Relaxed structures from a DFT study of MoF adsorbed on Mo(110) precovered with 8.0 N per nm²

They can include metastable forms and reference structures, such as a clean host or a free molecule. Learned potentials proposed many of the starting structures, and made any amorphous part.

A slab (FMo65N9), relaxed in rev-vdW-DF2 with the first 32 atoms held:
75
Lattice="10.9074 0 0 -3.6358 10.2836 0 0 0 25" pbc="T T F"
Mo 0 0 6
Mo 2.727 0 6
Mo 5.454 0 6
Mo 8.181 0 6
Mo -0.909 2.571 6
Mo 1.818 2.571 6
Mo 4.545 2.571 6
Mo 7.272 2.571 6
Mo -1.818 5.142 6
Mo 0.909 5.142 6
Mo 3.636 5.142 6
Mo 6.363 5.142 6
Mo -2.727 7.713 6
Mo 0 7.713 6
Mo 2.727 7.713 6
Mo 5.454 7.713 6
Mo 0.909 1.285 8.226
Mo 3.636 1.285 8.226
Mo 6.363 1.285 8.226
Mo 9.089 1.285 8.226
Mo 0 3.856 8.226
Mo 2.727 3.856 8.226
Mo 5.454 3.856 8.226
Mo 8.181 3.856 8.226
Mo -0.909 6.427 8.226
Mo 1.818 6.427 8.226
Mo 4.545 6.427 8.226
Mo 7.272 6.427 8.226
Mo -1.818 8.998 8.226
Mo 0.909 8.998 8.226
Mo 3.636 8.998 8.226
Mo 6.363 8.998 8.226
Mo 1.798 2.614 10.437
Mo 4.537 2.561 10.426
Mo 0.915 5.139 10.427
Mo 3.637 5.138 10.448
Mo -0.003 7.731 10.44
Mo 2.724 7.725 10.436
Mo -3.632 10.282 10.394
Mo 2.723 0.008 10.507
Mo 5.459 0.001 10.466
Mo 8.2 0.003 10.463
Mo -0.886 2.546 10.539
Mo 7.328 2.537 10.479
Mo 6.342 5.141 10.453
Mo 9.089 5.117 10.478
Mo -2.732 7.741 10.501
Mo 5.464 7.686 10.471
Mo 3.622 1.36 12.546
Mo 5.497 3.755 12.513
Mo -0.043 4.08 12.628
Mo 7.377 6.164 12.619
Mo 1.811 6.457 12.597
Mo 3.663 8.939 12.608
Mo 9.258 0.971 12.729
Mo 1.015 1.59 12.75
Mo -0.745 6.783 12.679
Mo -1.982 9.234 12.705
Mo 2.781 3.974 12.848
N -1.775 5.114 12.81
Mo 4.447 6.38 12.793
Mo 6.238 8.596 12.791
Mo 0.928 9.109 12.843
Mo 6.37 1.165 12.882
Mo 7.992 3.504 12.877
N 7.269 10.238 13.358
N 1.28 3.183 13.828
N 2.791 7.656 13.752
N -0.631 8.342 13.806
N 4.864 0.503 13.857
N 7.934 1.835 13.869
N 4.299 4.587 14.008
N 6.096 6.982 14.002
Mo 5.991 5.182 14.731
F 6.609 4.772 16.454

A slab (FMo65N9), relaxed in rev-vdW-DF2 with the first 32 atoms held:
75
Lattice="10.9074 0 0 -3.6358 10.2836 0 0 0 25" pbc="T T F"
Mo 0 0 6
Mo 2.727 0 6
Mo 5.454 0 6
Mo 8.181 0 6
Mo -0.909 2.571 6
Mo 1.818 2.571 6
Mo 4.545 2.571 6
Mo 7.272 2.571 6
Mo -1.818 5.142 6
Mo 0.909 5.142 6
Mo 3.636 5.142 6
Mo 6.363 5.142 6
Mo -2.727 7.713 6
Mo 0 7.713 6
Mo 2.727 7.713 6
Mo 5.454 7.713 6
Mo 0.909 1.285 8.226
Mo 3.636 1.285 8.226
Mo 6.363 1.285 8.226
Mo 9.089 1.285 8.226
Mo 0 3.856 8.226
Mo 2.727 3.856 8.226
Mo 5.454 3.856 8.226
Mo 8.181 3.856 8.226
Mo -0.909 6.427 8.226
Mo 1.818 6.427 8.226
Mo 4.545 6.427 8.226
Mo 7.272 6.427 8.226
Mo -1.818 8.998 8.226
Mo 0.909 8.998 8.226
Mo 3.636 8.998 8.226
Mo 6.363 8.998 8.226
Mo 0.016 0.001 10.404
Mo 5.449 0.007 10.435
Mo 7.305 2.512 10.432
Mo 1.779 2.62 10.434
Mo 4.546 2.575 10.447
Mo -1.816 5.136 10.388
Mo 3.621 5.133 10.436
Mo -0.003 7.744 10.43
Mo 2.711 7.706 10.448
Mo 2.719 0.005 10.481
Mo 0.886 5.147 10.486
Mo 6.385 5.133 10.503
Mo 5.455 7.678 10.452
Mo 8.172 7.712 10.534
Mo 4.565 10.272 10.479
Mo -0.906 2.57 10.55
Mo 3.573 1.395 12.524
Mo 5.495 3.768 12.528
Mo 1.85 6.543 12.617
Mo 3.596 8.961 12.612
Mo 9.235 1.035 12.724
Mo 1.017 1.659 12.748
Mo 8.07 3.548 12.723
Mo -0.178 4.172 12.733
Mo 7.409 6.242 12.746
Mo -0.794 6.761 12.697
Mo 6.202 8.726 12.74
Mo -1.996 9.255 12.715
Mo 4.561 6.271 12.75
Mo 0.873 9.15 12.776
Mo 6.362 1.143 12.879
Mo 2.719 3.972 12.867
N 0.018 0.023 13.306
N 9.051 5.186 13.351
N 4.814 0.539 13.827
N 7.887 1.944 13.82
N 1.165 3.275 13.836
N 4.244 4.585 13.828
N -0.632 8.357 13.788
N 6.085 7.075 14.01
N 3.116 7.329 13.958
Mo 4.64 8.028 14.866
F 4.589 8.841 16.552

A slab (FMo65N9), relaxed in rev-vdW-DF2 with the first 32 atoms held:
75
Lattice="10.9074 0 0 -3.6358 10.2836 0 0 0 25" pbc="T T F"
Mo 0 0 6
Mo 2.727 0 6
Mo 5.454 0 6
Mo 8.181 0 6
Mo -0.909 2.571 6
Mo 1.818 2.571 6
Mo 4.545 2.571 6
Mo 7.272 2.571 6
Mo -1.818 5.142 6
Mo 0.909 5.142 6
Mo 3.636 5.142 6
Mo 6.363 5.142 6
Mo -2.727 7.713 6
Mo 0 7.713 6
Mo 2.727 7.713 6
Mo 5.454 7.713 6
Mo 0.909 1.285 8.226
Mo 3.636 1.285 8.226
Mo 6.363 1.285 8.226
Mo 9.089 1.285 8.226
Mo 0 3.856 8.226
Mo 2.727 3.856 8.226
Mo 5.454 3.856 8.226
Mo 8.181 3.856 8.226
Mo -0.909 6.427 8.226
Mo 1.818 6.427 8.226
Mo 4.545 6.427 8.226
Mo 7.272 6.427 8.226
Mo -1.818 8.998 8.226
Mo 0.909 8.998 8.226
Mo 3.636 8.998 8.226
Mo 6.363 8.998 8.226
Mo 1.828 2.542 10.442
Mo 7.27 2.592 10.421
Mo 9.994 2.554 10.448
Mo -1.817 5.142 10.443
Mo 3.631 5.145 10.396
Mo 0.028 7.681 10.418
Mo 5.426 7.759 10.442
Mo 1.816 10.283 10.389
Mo 7.268 10.277 10.445
Mo 4.543 2.58 10.527
Mo 0.916 5.134 10.493
Mo 6.354 5.168 10.508
Mo 2.723 7.712 10.546
Mo 8.178 7.707 10.471
Mo -0.903 10.276 10.487
Mo 4.529 10.279 10.479
Mo -1.79 8.913 12.547
Mo 9.127 1.383 12.633
Mo 0.002 3.788 12.623
Mo 7.25 6.507 12.604
Mo 3.806 1.037 12.709
Mo 6.479 1.575 12.665
Mo 2.589 3.55 12.739
Mo 8.097 3.939 12.748
Mo 5.246 4.103 12.723
Mo 1.996 6.164 12.734
Mo 4.673 6.767 12.738
Mo 0.791 8.666 12.715
Mo 3.465 9.274 12.732
Mo 0.945 1.163 12.783
Mo -0.899 6.316 12.804
Mo 6.356 9.138 12.869
N 3.64 5.159 13.39
N 1.799 10.279 13.361
N 2.456 1.93 13.8
N 6.564 3.166 13.778
N 0.626 7.071 13.803
N 4.822 8.386 13.826
N -3.04 9.794 13.842
N 9.499 2.847 13.956
N 8.449 5.626 13.999
Mo -1.175 4.503 14.88
F -0.434 4.684 16.592

A slab (FMo65N9), relaxed in rev-vdW-DF2 with the first 32 atoms held:
75
Lattice="10.9074 0 0 -3.6358 10.2836 0 0 0 25" pbc="T T F"
Mo 0 0 6
Mo 2.727 0 6
Mo 5.454 0 6
Mo 8.181 0 6
Mo -0.909 2.571 6
Mo 1.818 2.571 6
Mo 4.545 2.571 6
Mo 7.272 2.571 6
Mo -1.818 5.142 6
Mo 0.909 5.142 6
Mo 3.636 5.142 6
Mo 6.363 5.142 6
Mo -2.727 7.713 6
Mo 0 7.713 6
Mo 2.727 7.713 6
Mo 5.454 7.713 6
Mo 0.909 1.285 8.226
Mo 3.636 1.285 8.226
Mo 6.363 1.285 8.226
Mo 9.089 1.285 8.226
Mo 0 3.856 8.226
Mo 2.727 3.856 8.226
Mo 5.454 3.856 8.226
Mo 8.181 3.856 8.226
Mo -0.909 6.427 8.226
Mo 1.818 6.427 8.226
Mo 4.545 6.427 8.226
Mo 7.272 6.427 8.226
Mo -1.818 8.998 8.226
Mo 0.909 8.998 8.226
Mo 3.636 8.998 8.226
Mo 6.363 8.998 8.226
Mo 4.558 2.554 10.421
Mo 6.423 5.127 10.432
Mo -1.791 5.161 10.409
Mo 5.437 7.704 10.441
Mo -3.633 10.277 10.421
Mo 1.774 10.275 10.414
Mo 8.129 0.038 10.513
Mo 1.836 2.564 10.54
Mo 7.268 2.57 10.45
Mo 9.977 2.594 10.515
Mo 3.653 5.124 10.482
Mo 0.939 5.151 10.465
Mo -0.012 7.715 10.453
Mo 2.714 7.715 10.486
Mo 8.182 7.695 10.479
Mo -0.946 10.266 10.456
Mo 6.295 9.018 12.486
Mo 6.005 1.235 12.615
Mo 0.587 1.255 12.604
Mo 8.425 3.983 12.636
Mo 4.708 6.369 12.577
Mo -0.841 6.474 12.648
Mo 0.843 8.973 12.633
Mo 3.091 3.775 12.733
Mo 5.769 3.921 12.677
Mo 0.326 4.15 12.719
Mo 7.332 6.433 12.724
Mo 3.323 1.064 12.759
Mo 3.484 8.988 12.768
N -0.903 2.601 12.857
Mo 2.029 6.518 12.914
Mo -2.039 8.949 12.937
Mo 8.634 1.13 12.984
N 4.5 2.506 13.459
N 7.271 2.606 13.495
N 1.877 0.376 13.845
N 1.796 4.726 13.827
N 0.287 7.545 13.785
N 7.357 7.997 13.976
N 5.037 9.758 14.044
N 3.58 7.278 14.059
Mo 5.329 7.927 14.688
F 5.778 7.293 16.403
